Relaxed point defects in Nb4P2S21 (C2)

Each is one defect in a periodic cell, named by the atoms that it adds and removes. Nearby atoms may have rearranged, and its site needn't be the most stable one. Unless it was free, the lattice is the bulk crystal's, which may come from another functional.

One S vacancy (Nb16P8S83), loosely relaxed in r2SCAN+rVV10:
107
Lattice="13.0493 3.7537 -0.0563 0 15.0148 0 -2.8926 7.5074 12.7223" pbc="T T T"
S 1.909 8.128 0.164
S 1.783 0.779 0.271
Nb 9.232 17.796 0.311
Nb 9.335 10.366 0.369
S 9.039 15.207 0.439
S 9.061 7.773 0.477
S 1.665 6.22 0.841
S 1.465 13.886 0.913
S 5.252 15.507 1.007
S 5.361 8.005 1.1
S 5.168 6.072 1.646
S 5.019 13.578 1.56
S 7.154 10.516 1.757
S 7.118 17.944 1.818
S -0.395 3.329 2.036
S -0.337 10.868 1.962
S 8.431 4.468 2.073
S 8.468 12.033 2.113
Nb 3.217 7.56 2.264
Nb 3.152 15.12 2.287
P 9.604 7.861 2.404
P 9.639 15.322 2.351
S 3.428 10.135 2.529
S 10.561 17.138 2.558
S 3.387 17.691 2.582
S 10.553 9.657 2.664
S 10.978 6.269 2.82
S 11.058 13.768 2.755
S 0.6 11.646 3.612
S 0.539 4.145 3.671
S 1.026 8.271 3.665
S 8.2 15.205 3.744
S 8.137 7.752 3.766
S 1.038 15.8 3.805
P 1.994 10.057 3.931
Nb 8.352 10.35 4.041
P 1.975 17.608 4.008
Nb 8.429 17.802 4.035
S 3.082 5.872 4.17
S 3.151 13.437 4.226
S 4.482 14.959 4.494
S 4.411 7.369 4.562
S 6.393 11.83 4.657
S 6.527 19.31 4.746
S 6.217 9.898 5.215
S 6.332 17.378 5.302
S 9.899 11.722 5.444
S 10.078 19.089 5.416
S 2.588 10.154 5.841
Nb 2.232 7.544 5.941
S 2.613 17.735 5.905
Nb 2.387 15.118 6.018
S 9.678 9.814 6.127
S 9.818 17.171 6.051
S 0.118 6.299 6.453
S 0.409 13.709 6.609
Nb 7.736 11.271 6.682
Nb 7.943 18.7 6.708
S 7.551 13.885 6.851
S 7.89 21.307 6.892
S 0.118 8.211 7.149
S 0.267 15.615 7.323
S 3.52 5.919 7.374
S 3.904 13.67 7.412
S 3.61 7.848 7.979
S 3.809 15.597 8.004
S 5.626 11.13 8.157
S 5.855 18.785 8.219
S 6.895 9.549 8.405
S 6.995 17.121 8.507
Nb 1.463 6.641 8.571
S 10.292 22.388 8.595
P 8.175 13.716 8.747
Nb 1.817 14.18 8.661
S 1.061 19.022 8.74
P 8.674 21.088 8.725
S 1.977 11.568 8.909
S 9.085 11.891 8.933
S 9.563 15.303 9.026
S 9.355 19.17 8.951
S -0.822 10.102 9.842
S -0.374 13.519 10.069
S -0.726 21.335 10.086
S 6.794 13.8 10.197
P 0.526 11.693 10.285
P -0.131 19.388 10.308
S 7.456 21.406 10.285
Nb 6.916 11.204 10.382
S -1.833 18.205 10.49
Nb 7.167 18.777 10.46
S 1.701 8.279 10.551
S 1.838 15.856 10.618
S 10.541 14.585 10.681
S 2.781 21.587 10.802
S 3.085 14.263 10.897
S 4.94 9.768 11.039
S 5.067 17.502 11.062
S 4.814 11.699 11.61
S 5.088 19.437 11.654
S 8.466 24.796 11.736
S 8.566 17.257 11.861
S 0.664 19.122 12.134
S 1.051 11.556 12.214
Nb 0.948 14.157 12.34
Nb 0.712 21.728 12.33
S 8.316 11.691 12.437
S 8.522 19.164 12.574

One S vacancy (Nb16P8S83, charge -1, atomic moments summing to 0.6 μB), loosely relaxed in r2SCAN+rVV10:
107
Lattice="13.0493 3.7537 -0.0563 0 15.0148 0 -2.8926 7.5074 12.7223" pbc="T T T"
Nb 9.185 17.731 0.222
S 1.778 0.824 0.312
S 1.908 8.164 0.297
Nb 9.329 10.387 0.293
S 8.885 15.18 0.334
S 9.022 7.789 0.41
S 1.382 13.934 0.938
S 1.662 6.253 0.963
S 5.194 15.498 1.102
S 5.373 8.029 1.186
S 5.189 6.096 1.729
S 7.15 10.539 1.677
S 4.944 13.572 1.651
S 7.08 17.944 1.734
S 0.11 11.175 1.823
S -0.403 3.357 2.038
S 8.439 4.428 1.993
S 8.506 12.057 2.039
P 9.612 15.138 2.241
P 9.572 7.88 2.334
Nb 3.241 7.584 2.371
Nb 3.08 15.123 2.355
S 10.467 17.026 2.435
S 10.541 9.665 2.586
S 10.895 13.645 2.592
S 3.324 17.699 2.64
S 10.95 6.273 2.745
S 3.472 10.149 2.661
S 8.106 15.182 3.62
S 0.481 4.165 3.711
S 8.117 7.78 3.708
S 0.606 11.627 3.705
S 1.069 8.281 3.761
S 0.967 15.819 3.871
Nb 8.408 17.726 3.932
P 2.007 10.087 4.042
Nb 8.353 10.389 3.96
P 1.906 17.627 4.058
S 3.121 5.884 4.274
S 3.067 13.455 4.318
S 6.434 11.918 4.583
S 4.4 14.986 4.568
S 4.445 7.383 4.669
S 6.55 19.275 4.689
S 6.208 9.988 5.126
S 6.327 17.346 5.247
S 10.122 18.943 5.31
S 9.926 11.742 5.354
S 9.799 17.032 5.937
Nb 2.257 7.549 6.043
S 9.682 9.836 6.043
S 2.596 10.147 5.961
S 2.537 17.774 5.956
Nb 2.318 15.161 6.093
S 0.153 6.274 6.532
Nb 7.757 11.302 6.605
Nb 7.988 18.632 6.621
S 0.35 13.748 6.71
S 7.607 13.917 6.82
S 8.032 21.244 6.783
S 0.114 8.185 7.229
S 0.204 15.656 7.415
S 3.855 13.739 7.494
S 3.56 20.958 7.489
S 3.615 7.873 8.094
S 5.634 11.165 8.072
S 3.74 15.669 8.072
S 5.908 18.799 8.142
S 6.879 9.559 8.292
S 6.998 17.105 8.451
S 10.453 22.28 8.495
P 8.787 21.024 8.627
Nb 1.48 6.645 8.66
P 8.202 13.702 8.72
Nb 1.771 14.233 8.748
S 1.147 19.034 8.846
S 9.1 11.871 8.884
S 9.412 19.091 8.879
S 1.954 11.625 8.988
S 9.587 15.286 9.035
S -0.802 10.124 9.907
S -0.742 21.294 10.141
S -0.407 13.55 10.182
S 6.816 13.773 10.166
S 7.567 21.402 10.176
Nb 6.909 11.168 10.312
P 0.514 11.734 10.378
S -1.762 18.088 10.434
Nb 7.2 18.782 10.39
P -0.108 19.361 10.377
S 1.663 8.281 10.642
S 10.526 14.561 10.709
S 1.795 15.896 10.715
S 4.898 9.767 10.927
S 2.766 21.602 10.905
S 3.059 14.309 10.971
S 5.06 17.566 10.979
S 4.806 11.691 11.527
S 5.137 19.502 11.575
S 8.428 24.707 11.648
S 8.563 17.249 11.802
S 0.62 19.117 12.227
S 1.051 11.591 12.301
S 8.31 11.595 12.377
Nb 0.937 14.194 12.449
Nb 0.666 21.727 12.405
S 8.538 19.158 12.524

One S vacancy (Nb16P8S83, charge -2), loosely relaxed in r2SCAN+rVV10:
107
Lattice="13.0493 3.7537 -0.0563 0 15.0148 0 -2.8926 7.5074 12.7223" pbc="T T T"
S 1.808 8.067 0.106
S 1.824 15.412 0.141
Nb 9.234 10.41 0.36
Nb 9.242 17.841 0.367
S 9.079 7.813 0.467
S 9.1 15.252 0.517
S 1.641 6.17 0.846
S 1.693 13.509 0.859
S 5.265 8.11 0.988
S 5.319 15.457 1.047
S 5.181 6.18 1.577
S 5.177 13.525 1.616
S 7.09 17.96 1.823
S -0.414 3.304 1.909
S 7.113 10.481 1.861
S -0.449 10.843 1.999
S 8.365 4.514 2.092
Nb 3.171 7.58 2.211
S 8.396 12.038 2.155
Nb 3.196 14.969 2.224
S 3.305 2.546 2.415
P 9.632 7.905 2.389
S 3.261 10.163 2.447
P 9.602 15.397 2.45
S 10.565 9.712 2.634
S 10.524 17.213 2.673
S 10.975 6.291 2.769
S 10.957 13.806 2.873
S 0.558 4.071 3.543
S 0.513 11.622 3.635
S 0.994 8.214 3.701
S 1.003 15.661 3.681
S 8.219 7.756 3.8
S 8.152 15.291 3.829
P 1.903 10.037 3.916
P 1.922 17.483 3.865
Nb 8.392 10.355 4.101
Nb 8.339 17.898 4.09
S 3.186 5.911 4.163
S 3.2 13.369 4.227
S 4.447 7.486 4.46
S 4.464 14.949 4.482
S 6.367 19.352 4.708
S 6.419 11.801 4.751
S 6.293 9.868 5.327
S 6.221 17.422 5.285
S 9.954 11.738 5.467
S 9.88 19.317 5.465
S 2.521 10.178 5.815
S 2.503 17.677 5.769
Nb 2.335 7.56 5.96
Nb 2.339 15.064 5.958
S 9.756 9.837 6.19
S 9.707 17.411 6.165
S 0.402 6.082 6.542
S 0.407 13.594 6.529
Nb 7.728 18.855 6.741
Nb 7.809 11.289 6.751
S 7.616 13.91 6.89
S 7.473 21.396 6.852
S 0.194 7.985 7.241
S 0.184 15.495 7.246
S 3.877 6.173 7.376
S 3.89 13.698 7.401
S 3.725 8.099 7.953
S 3.697 15.629 7.963
S 5.698 11.19 8.215
S 5.605 18.683 8.193
S 7.026 9.608 8.503
S 6.919 17.152 8.497
Nb 1.776 6.598 8.625
Nb 1.765 14.132 8.609
P 8.218 13.758 8.793
P 8.186 21.478 8.772
S 1.969 11.518 8.887
S 2.043 19.081 8.865
S 9.147 11.946 9.001
S 9.011 19.554 8.968
S 9.595 15.358 9.093
S 9.399 22.977 9.086
S -0.83 10.031 9.925
S -0.695 17.438 9.89
S -0.41 13.442 10.029
S -0.336 20.863 10.058
S 6.644 21.385 10.125
S 6.823 13.849 10.227
P 0.506 18.942 10.218
P 0.536 11.645 10.281
Nb 6.963 11.256 10.447
Nb 6.89 18.863 10.416
S 1.686 15.815 10.521
S 1.729 8.27 10.592
S 10.56 14.602 10.738
S 3.024 14.252 10.845
S 3.067 21.765 10.844
S 5.006 9.782 11.071
S 4.921 17.401 11.106
S 4.831 11.715 11.63
S 4.809 19.33 11.683
S 8.482 17.496 11.795
S 8.516 24.885 11.821
S 1.235 19.006 12.136
S 1.1 11.565 12.201
Nb 0.894 14.158 12.29
Nb 0.942 21.533 12.294
S 8.307 11.77 12.545
S 8.271 19.397 12.5

One S vacancy (Nb16P8S83, charge +1, atomic moments summing to 0.9 μB), loosely relaxed in r2SCAN+rVV10:
107
Lattice="13.0493 3.7537 -0.0563 0 15.0148 0 -2.8926 7.5074 12.7223" pbc="T T T"
S 1.829 15.509 0.133
S 1.858 8.038 0.175
Nb 9.241 10.359 0.356
Nb 9.231 17.834 0.363
S 9.088 7.766 0.481
S 9.064 15.259 0.483
S 1.673 6.131 0.873
S 1.63 13.634 0.891
S 5.329 8.01 1.044
S 5.217 14.457 1.337
S 5.191 6.078 1.612
S 7.092 10.485 1.809
S 7.081 17.921 1.804
S -0.399 3.305 1.959
S -0.405 10.795 1.963
S 8.35 4.482 2.08
S 8.38 12.044 2.085
Nb 3.219 7.521 2.259
Nb 3.151 15.044 2.251
P 9.637 7.887 2.404
P 9.625 15.368 2.404
S 3.342 17.572 2.423
S 3.354 10.096 2.493
S 10.555 9.708 2.623
S 10.551 17.187 2.619
S 10.99 6.297 2.832
S 10.981 13.772 2.805
S 0.605 4.102 3.559
S 0.554 11.585 3.598
S 1.042 8.176 3.724
S 0.972 15.72 3.742
S 8.186 7.775 3.783
S 8.188 15.259 3.798
P 1.945 10.005 3.918
P 1.955 17.506 3.898
Nb 8.377 10.373 4.037
Nb 8.372 17.853 4.046
S 3.217 13.352 4.115
S 3.222 5.873 4.235
S 4.474 14.927 4.448
S 4.494 7.444 4.512
S 6.427 11.844 4.699
S 6.415 19.321 4.698
S 6.273 9.911 5.264
S 6.269 17.39 5.274
S 9.926 11.762 5.43
S 9.93 19.254 5.425
S 2.541 10.167 5.825
S 2.61 17.643 5.784
Nb 2.37 15.033 5.926
Nb 2.371 7.56 5.984
S 9.736 9.854 6.124
S 9.74 17.348 6.122
S 0.411 13.596 6.533
S 0.446 6.08 6.562
Nb 7.788 11.309 6.718
Nb 7.79 18.801 6.707
S 7.593 13.91 6.863
S 7.597 21.41 6.853
S 0.246 15.507 7.226
S 0.212 7.986 7.252
S 3.884 13.613 7.356
S 3.891 6.187 7.45
S 3.761 15.546 7.928
S 3.707 8.118 8.014
S 5.662 11.171 8.175
S 5.672 18.693 8.18
S 6.95 9.612 8.454
S 6.946 17.126 8.465
Nb 1.793 14.105 8.602
Nb 1.77 6.62 8.664
P 8.219 13.767 8.76
P 8.218 21.261 8.752
S 1.97 11.507 8.88
S 2.017 19.038 8.922
S 9.134 11.942 8.963
S 9.124 19.434 8.957
S 9.602 15.352 9.059
S 9.622 22.833 9.05
S -0.83 10.039 9.887
S -0.806 17.502 9.875
S -0.382 13.455 10.044
S -0.437 20.898 9.977
S 6.817 13.85 10.193
S 6.827 21.364 10.196
P 0.535 11.638 10.275
P 0.532 19.117 10.264
Nb 6.954 11.275 10.399
Nb 6.952 18.782 10.423
S 1.78 15.777 10.564
S 1.732 8.281 10.685
S 10.555 14.594 10.71
S 10.573 22.05 10.692
S 3.064 14.219 10.847
S 3.028 21.729 10.899
S 4.987 9.818 11.059
S 4.977 17.338 11.067
S 4.849 11.749 11.628
S 4.841 19.271 11.631
S 8.497 17.39 11.806
S 8.483 24.887 11.789
S 1.102 11.532 12.193
S 1.05 19.024 12.215
Nb 0.927 14.113 12.322
Nb 0.856 21.562 12.276
S 8.292 11.772 12.511
S 8.315 19.295 12.508

One S vacancy (Nb16P8S83), relaxed in HSE06:
107
Lattice="13.0493 3.7537 -0.0563 0 15.0148 0 -2.8926 7.5074 12.7223" pbc="T T T"
S 1.888 8.115 0.19
S 1.768 0.756 0.28
Nb 9.258 17.797 0.313
Nb 9.352 10.382 0.363
S 9.078 7.811 0.485
S 9.067 15.232 0.453
S 1.662 6.216 0.841
S 1.467 13.872 0.9
S 5.204 15.494 1
S 5.313 8.005 1.092
S 5.122 6.089 1.64
S 4.969 13.581 1.553
S 7.201 10.51 1.766
S 7.173 17.926 1.827
S -0.344 10.862 1.996
S -0.403 3.335 2.067
S 8.46 4.45 2.077
S 8.49 12.027 2.115
Nb 3.189 7.551 2.262
Nb 3.125 15.106 2.278
P 9.618 7.896 2.405
P 9.656 15.347 2.358
S 3.382 10.107 2.519
S 10.563 17.158 2.556
S 3.347 17.661 2.566
S 10.55 9.689 2.652
S 10.965 6.315 2.841
S 11.046 13.801 2.779
S 0.593 11.602 3.644
S 0.534 4.107 3.702
S 1.026 8.238 3.676
S 8.226 15.237 3.75
S 8.165 7.789 3.771
S 1.035 15.771 3.797
P 1.972 10.023 3.932
Nb 8.376 10.361 4.046
P 1.953 17.577 3.997
Nb 8.454 17.808 4.043
S 3.063 5.881 4.175
S 3.125 13.45 4.227
S 4.426 14.974 4.487
S 4.363 7.382 4.552
S 6.44 11.818 4.668
S 6.579 19.302 4.751
S 6.261 9.903 5.226
S 6.377 17.388 5.309
S 10.078 19.09 5.425
S 9.899 11.724 5.454
S 2.574 10.115 5.832
Nb 2.216 7.532 5.947
S 2.591 17.703 5.885
Nb 2.357 15.116 6.014
S 9.825 17.182 6.041
S 9.693 9.823 6.109
S 0.12 6.301 6.469
S 0.4 13.716 6.617
Nb 7.761 11.259 6.684
Nb 7.967 18.694 6.71
S 7.56 13.841 6.866
S 7.918 21.275 6.906
S 0.124 8.201 7.147
S 0.26 15.614 7.302
S 3.489 5.931 7.374
S 3.852 13.693 7.409
S 3.568 7.842 7.982
S 3.749 15.602 8
S 5.672 11.144 8.166
S 5.908 18.805 8.227
S 6.916 9.567 8.407
S 7.01 17.136 8.509
Nb 1.451 6.649 8.566
S 10.324 22.351 8.589
Nb 1.787 14.197 8.654
S 1.058 19.066 8.728
P 8.704 21.062 8.731
P 8.192 13.677 8.751
S 1.951 11.616 8.902
S 9.084 11.855 8.93
S 9.352 19.146 8.949
S 9.562 15.258 9.001
S -0.807 10.148 9.819
S -0.377 13.555 10.078
S -0.717 21.348 10.088
S 6.831 13.762 10.208
P 0.51 11.733 10.278
P -0.137 19.408 10.287
S 7.488 21.376 10.281
Nb 6.943 11.19 10.39
S 1.679 8.262 10.548
S -1.812 18.195 10.468
Nb 7.186 18.777 10.461
S 10.548 14.581 10.648
S 1.806 15.84 10.618
S 2.73 21.572 10.793
S 3.03 14.252 10.889
S 4.991 9.77 11.045
S 5.108 17.522 11.059
S 4.863 11.683 11.617
S 5.128 19.438 11.654
S 8.469 24.795 11.753
S 8.557 17.266 11.865
S 0.643 19.149 12.109
S 1.034 11.597 12.198
Nb 0.919 14.17 12.345
Nb 0.688 21.729 12.326
S 8.323 11.68 12.428
S 8.523 19.163 12.552

One S vacancy (Nb16P8S83, charge -1, atomic moments summing to 0.6 μB), loosely relaxed in HSE06:
107
Lattice="13.0493 3.7537 -0.0563 0 15.0148 0 -2.8926 7.5074 12.7223" pbc="T T T"
Nb 9.218 17.739 0.235
S 1.76 0.802 0.319
S 1.891 8.148 0.312
Nb 9.354 10.402 0.297
S 9.046 7.827 0.416
S 8.935 15.202 0.356
S 1.663 6.245 0.949
S 1.384 13.921 0.928
S 5.148 15.488 1.091
S 5.323 8.02 1.177
S 4.891 13.58 1.641
S 5.139 6.103 1.72
S 7.202 10.534 1.687
S 7.134 17.935 1.746
S 0.096 11.164 1.853
S 8.47 4.419 1.998
S 8.521 12.05 2.046
S -0.409 3.365 2.067
P 9.593 7.911 2.334
Nb 3.051 15.115 2.344
P 9.629 15.162 2.265
Nb 3.211 7.563 2.365
S 10.475 17.044 2.449
S 10.546 9.693 2.58
S 10.894 13.675 2.629
S 3.286 17.674 2.629
S 3.441 10.103 2.661
S 10.94 6.319 2.765
S 8.121 15.228 3.624
S 0.475 4.13 3.738
S 8.144 7.813 3.703
S 0.609 11.59 3.722
S 1.061 8.247 3.764
S 0.964 15.795 3.861
Nb 8.436 17.749 3.941
P 1.983 10.051 4.036
Nb 8.377 10.392 3.963
P 1.884 17.599 4.051
S 3.089 5.882 4.274
S 3.047 13.469 4.31
S 6.48 11.892 4.591
S 4.351 15.001 4.551
S 4.386 7.385 4.654
S 6.602 19.283 4.693
S 6.251 9.98 5.139
S 6.37 17.371 5.246
S 10.116 18.967 5.325
S 9.92 11.734 5.36
S 2.568 10.108 5.949
S 9.804 17.065 5.933
S 2.514 17.739 5.94
Nb 2.228 7.534 6.037
S 9.691 9.835 6.026
Nb 2.295 15.152 6.084
S 0.143 6.277 6.547
Nb 7.78 11.287 6.61
Nb 8.006 18.639 6.628
S 0.35 13.751 6.713
S 7.617 13.871 6.832
S 8.055 21.231 6.803
S 0.114 8.18 7.218
S 0.207 15.65 7.392
S 3.514 5.954 7.478
S 3.811 13.753 7.483
S 3.564 7.867 8.081
S 5.686 11.183 8.089
S 3.688 15.665 8.063
S 5.957 18.822 8.153
S 6.897 9.578 8.302
S 7.009 17.125 8.451
S 10.472 22.239 8.516
P 8.804 21.004 8.64
Nb 1.455 6.654 8.652
P 8.221 13.662 8.722
Nb 1.747 14.241 8.738
S 1.133 19.074 8.835
S 9.098 11.832 8.877
S 9.398 19.073 8.872
S 1.936 11.664 8.981
S 9.586 15.243 9.004
S -0.789 10.168 9.882
S -0.732 21.318 10.138
S -0.401 13.582 10.179
S 6.861 13.737 10.18
S 7.59 21.37 10.18
Nb 6.939 11.158 10.325
P 0.501 11.767 10.364
S -1.746 18.108 10.436
Nb 7.223 18.779 10.395
P -0.119 19.39 10.357
S 1.648 8.265 10.637
S 10.534 14.563 10.675
S 1.777 15.875 10.713
S 4.958 9.764 10.946
S 2.713 21.584 10.892
S 3.01 14.291 10.959
S 5.11 17.583 10.986
S 4.857 11.673 11.541
S 5.181 19.498 11.587
S 8.429 24.71 11.671
S 8.559 17.26 11.814
S 0.59 19.143 12.207
S 1.03 11.622 12.281
S 8.318 11.587 12.373
Nb 0.911 14.198 12.443
Nb 0.642 21.731 12.397
S 8.542 19.158 12.508

One S vacancy (Nb16P8S83, charge -2), loosely relaxed in HSE06:
107
Lattice="13.0493 3.7537 -0.0563 0 15.0148 0 -2.8926 7.5074 12.7223" pbc="T T T"
S 1.795 8.055 0.128
S 1.812 15.411 0.152
Nb 9.261 10.418 0.365
Nb 9.269 17.853 0.372
S 9.105 7.846 0.483
S 9.119 15.287 0.533
S 1.639 6.164 0.833
S 1.688 13.515 0.842
S 5.216 8.095 0.982
S 5.268 15.45 1.032
S 5.127 6.182 1.571
S 5.125 13.536 1.603
S 7.144 17.952 1.835
S -0.421 3.306 1.939
S 7.167 10.473 1.871
S -0.456 10.838 2.03
S 8.394 4.504 2.099
Nb 3.142 7.564 2.207
S 8.42 12.032 2.157
Nb 3.167 14.963 2.218
P 9.649 7.939 2.399
S 3.221 10.127 2.438
S 3.266 17.532 2.401
P 9.617 15.429 2.458
S 10.567 9.741 2.633
S 10.528 17.239 2.667
S 10.965 6.331 2.79
S 10.944 13.845 2.895
S 0.555 4.033 3.569
S 0.992 8.182 3.701
S 0.509 11.577 3.661
S 1.004 15.635 3.68
S 8.248 7.797 3.811
S 8.181 15.325 3.839
P 1.884 10 3.913
P 1.905 17.452 3.859
Nb 8.42 10.372 4.106
Nb 8.365 17.904 4.095
S 3.164 5.918 4.163
S 3.176 13.376 4.22
S 4.396 7.495 4.45
S 4.411 14.957 4.468
S 6.422 19.341 4.719
S 6.47 11.795 4.756
S 6.342 9.88 5.336
S 6.269 17.43 5.298
S 9.957 11.742 5.483
S 9.883 19.308 5.479
S 2.507 10.138 5.802
S 2.49 17.635 5.755
Nb 2.311 7.551 5.954
Nb 2.312 15.05 5.953
S 9.766 9.847 6.175
S 9.715 17.409 6.15
S 0.391 13.607 6.545
S 0.388 6.094 6.554
Nb 7.754 18.836 6.745
Nb 7.836 11.284 6.752
S 7.634 13.874 6.904
S 7.492 21.354 6.871
S 0.193 7.991 7.225
S 0.186 15.502 7.236
S 3.828 6.175 7.365
S 3.84 13.7 7.387
S 3.674 8.083 7.945
S 3.648 15.613 7.952
S 5.749 11.198 8.226
S 5.655 18.694 8.207
S 7.033 9.621 8.5
S 6.94 17.16 8.503
Nb 1.75 6.614 8.614
Nb 1.738 14.139 8.598
P 8.238 13.729 8.799
P 8.22 21.464 8.776
S 1.936 11.554 8.874
S 2.006 19.116 8.853
S 9.146 11.918 9.002
S 9.004 19.532 8.961
S 9.598 15.321 9.07
S 9.427 22.958 9.07
S -0.82 10.072 9.894
S -0.702 17.466 9.892
S -0.414 13.471 10.033
S -0.329 20.883 10.06
S 6.7 21.36 10.139
S 6.864 13.82 10.243
P 0.487 18.963 10.208
P 0.515 11.676 10.269
Nb 6.921 18.849 10.425
Nb 6.991 11.249 10.456
S 1.667 15.802 10.517
S 1.702 8.259 10.583
S 10.568 14.6 10.706
S 2.968 14.244 10.833
S 3.013 21.753 10.831
S 5.055 9.798 11.08
S 4.977 17.413 11.113
S 4.881 11.712 11.644
S 4.859 19.325 11.69
S 8.483 17.489 11.809
S 8.513 24.88 11.836
S 1.203 19.035 12.119
S 1.069 11.592 12.183
Nb 0.865 14.162 12.29
Nb 0.912 21.548 12.292
S 8.322 11.758 12.529
S 8.287 19.383 12.484

One interstitial H atom (HNb16P8S84, charge +1), loosely relaxed in r2SCAN+rVV10:
109
Lattice="13.0493 3.7537 -0.0563 0 15.0148 0 -2.8926 7.5074 12.7223" pbc="T T T"
S 1.831 8.035 0.105
S 1.821 15.505 0.103
Nb 9.219 10.346 0.372
Nb 9.158 17.894 0.367
S 8.965 7.772 0.498
S 8.858 15.281 0.526
S 1.684 6.128 0.81
S 1.678 13.604 0.821
H 7.53 15.278 0.873
S 5.293 8.096 0.988
S 5.297 15.544 0.991
S 5.206 6.163 1.56
S 5.17 13.605 1.576
S 7.075 10.519 1.834
S 7.039 18.044 1.847
S 12.564 7.069 1.858
S -0.425 10.94 1.96
S 8.379 4.543 2.123
S 8.406 12.037 2.126
Nb 3.193 7.559 2.192
Nb 3.18 15.045 2.201
S 3.268 2.616 2.387
P 9.548 7.863 2.413
S 3.264 10.154 2.42
S 10.5 9.66 2.646
P 9.584 15.375 2.557
S 10.504 17.178 2.623
S 10.969 13.77 2.677
S 10.92 6.262 2.776
S 0.492 4.089 3.542
S 1.001 8.189 3.661
S 0.499 11.597 3.663
S 1.002 15.69 3.652
S 8.111 7.76 3.807
P 1.888 17.53 3.842
P 1.909 10.009 3.886
S 8.115 15.26 3.864
S 3.212 5.892 4.141
Nb 8.342 10.359 4.085
Nb 8.334 17.912 4.092
S 3.213 13.41 4.172
S 4.465 7.473 4.439
S 4.465 14.998 4.434
S 6.408 11.856 4.736
S 6.418 19.409 4.745
S 6.22 9.924 5.292
S 6.218 17.48 5.306
S 9.94 19.26 5.448
S 9.926 11.711 5.478
S 2.506 17.706 5.738
S 2.526 10.161 5.782
Nb 2.352 7.545 5.915
Nb 2.351 15.094 5.917
S 9.702 9.798 6.144
S 9.718 17.354 6.135
S 0.419 6.065 6.5
S 0.419 13.618 6.515
Nb 7.773 11.283 6.738
Nb 7.793 18.833 6.74
S 7.606 13.889 6.921
S 7.63 21.439 6.918
S 0.206 7.971 7.19
S 0.207 15.529 7.191
S 3.9 6.154 7.333
S 3.912 13.734 7.354
S 3.735 8.081 7.912
S 3.724 15.665 7.913
S 5.65 11.22 8.208
S 5.689 18.74 8.218
S 6.878 9.616 8.484
S 6.937 17.147 8.479
Nb 1.791 6.601 8.56
Nb 1.794 14.165 8.57
S 2.033 11.566 8.84
P 8.254 13.722 8.81
S 2.01 19.02 8.833
P 8.265 21.273 8.81
S 9.119 11.872 9.002
S 9.149 19.432 8.991
S 9.645 15.299 9.067
S 9.651 22.854 9.092
S -0.747 10.046 9.839
S -0.785 17.525 9.859
S -0.366 13.46 10.003
S -0.368 20.93 10.004
P 0.593 11.664 10.23
P 0.577 19.125 10.228
S 6.896 13.841 10.283
S 6.894 21.374 10.276
Nb 6.92 11.257 10.445
S 1.755 8.272 10.52
S 1.756 15.826 10.528
Nb 6.966 18.78 10.457
S -2.409 10.801 10.759
S 3.074 14.297 10.808
S -2.425 18.322 10.78
S 3.07 21.752 10.811
S 4.87 9.892 11.077
S 4.952 17.374 11.075
S 4.821 11.827 11.644
S 4.859 19.304 11.653
S 8.46 17.315 11.823
S 8.369 24.765 11.819
S 1.15 19.037 12.149
S 1.158 11.564 12.15
Nb 0.933 14.147 12.27
Nb 0.923 21.613 12.265
S 8.323 11.657 12.541
S 8.347 19.217 12.542

One interstitial H atom (HNb16P8S84, charge -1), loosely relaxed in r2SCAN+rVV10:
109
Lattice="13.0493 3.7537 -0.0563 0 15.0148 0 -2.8926 7.5074 12.7223" pbc="T T T"
H 11.747 6.494 0.204
S 1.845 7.973 0.248
Nb 9.218 10.381 0.295
S 1.877 15.69 0.256
Nb 9.275 17.753 0.301
S 8.998 7.812 0.446
S 9.085 15.174 0.48
S 1.634 6.076 0.972
S 1.628 13.79 0.954
S 5.334 7.876 1.131
S 5.311 15.594 1.089
S 12.426 6.962 1.284
S 5.137 5.948 1.697
S 5.183 13.661 1.655
S 7.08 10.482 1.759
S 7.17 17.939 1.781
S 8.485 4.47 2.033
S -0.345 10.766 1.958
S 8.354 12.049 2.033
Nb 3.209 7.454 2.335
P 9.652 7.906 2.344
Nb 3.224 15.13 2.351
P 9.672 15.318 2.392
S 10.537 9.749 2.539
S 3.396 10.043 2.516
S 10.601 17.132 2.575
S 11.051 6.38 2.685
S 3.441 17.666 2.675
S 11.042 13.736 2.807
S 0.613 11.591 3.57
S 8.243 7.772 3.765
S 1.046 8.188 3.774
S 8.242 15.229 3.794
S 1.118 15.809 3.84
P 1.99 9.997 3.943
S 0.751 4.224 3.97
Nb 8.373 10.386 3.994
Nb 8.438 17.839 4.017
P 1.973 17.708 4.108
S 3.201 13.378 4.227
S 3.16 5.84 4.319
S 4.499 7.41 4.557
S 4.529 14.89 4.567
S 6.473 19.301 4.647
S 6.405 11.839 4.654
S 6.266 9.901 5.2
S 6.327 17.375 5.226
S 9.913 11.797 5.388
S 9.995 19.236 5.396
S 2.586 10.181 5.844
Nb 2.379 7.559 6.027
Nb 2.418 15.036 6.037
S 2.758 17.561 5.986
S 9.759 9.877 6.05
S 9.8 17.332 6.097
S 0.404 6.149 6.579
S 0.426 13.601 6.595
Nb 7.78 11.286 6.652
Nb 7.839 18.782 6.659
S 7.633 21.391 6.789
S 7.536 13.887 6.87
S 0.238 8.056 7.302
S 0.266 15.503 7.311
S 3.882 6.144 7.467
S 3.887 13.544 7.461
S 3.754 8.078 8.038
S 5.669 11.124 8.142
S 3.8 15.466 8.069
S 5.7 18.686 8.113
S 6.964 9.565 8.379
S 6.97 17.122 8.426
Nb 1.771 6.637 8.67
Nb 1.789 14.065 8.68
P 8.237 21.26 8.693
P 8.188 13.707 8.753
S 1.946 11.461 8.936
S 9.123 11.89 8.907
S 9.142 19.438 8.927
S 9.556 15.306 9.05
S 1.932 19.048 8.957
S 9.635 22.831 8.973
S -0.858 10.006 9.848
S -0.822 17.566 9.95
S -0.408 13.412 10.101
S -0.424 21.007 10.106
S 6.834 21.38 10.123
S 6.835 13.762 10.232
P 0.497 11.589 10.315
Nb 6.966 11.166 10.376
Nb 6.946 18.796 10.367
P 0.505 19.198 10.352
S 1.762 8.302 10.626
S 10.525 14.528 10.683
S 1.781 15.71 10.676
S 10.524 22.108 10.683
S 3.034 14.124 10.943
S 3.026 21.748 10.922
S 5 9.706 11.022
S 4.964 17.359 10.998
S 4.856 11.638 11.587
S 4.823 19.292 11.559
S 8.486 24.701 11.701
S 8.485 17.416 11.766
S 0.989 11.431 12.25
S 1.021 19.093 12.284
S 8.395 11.582 12.426
Nb 0.892 14.026 12.407
Nb 0.889 21.69 12.399
S 8.292 19.325 12.453
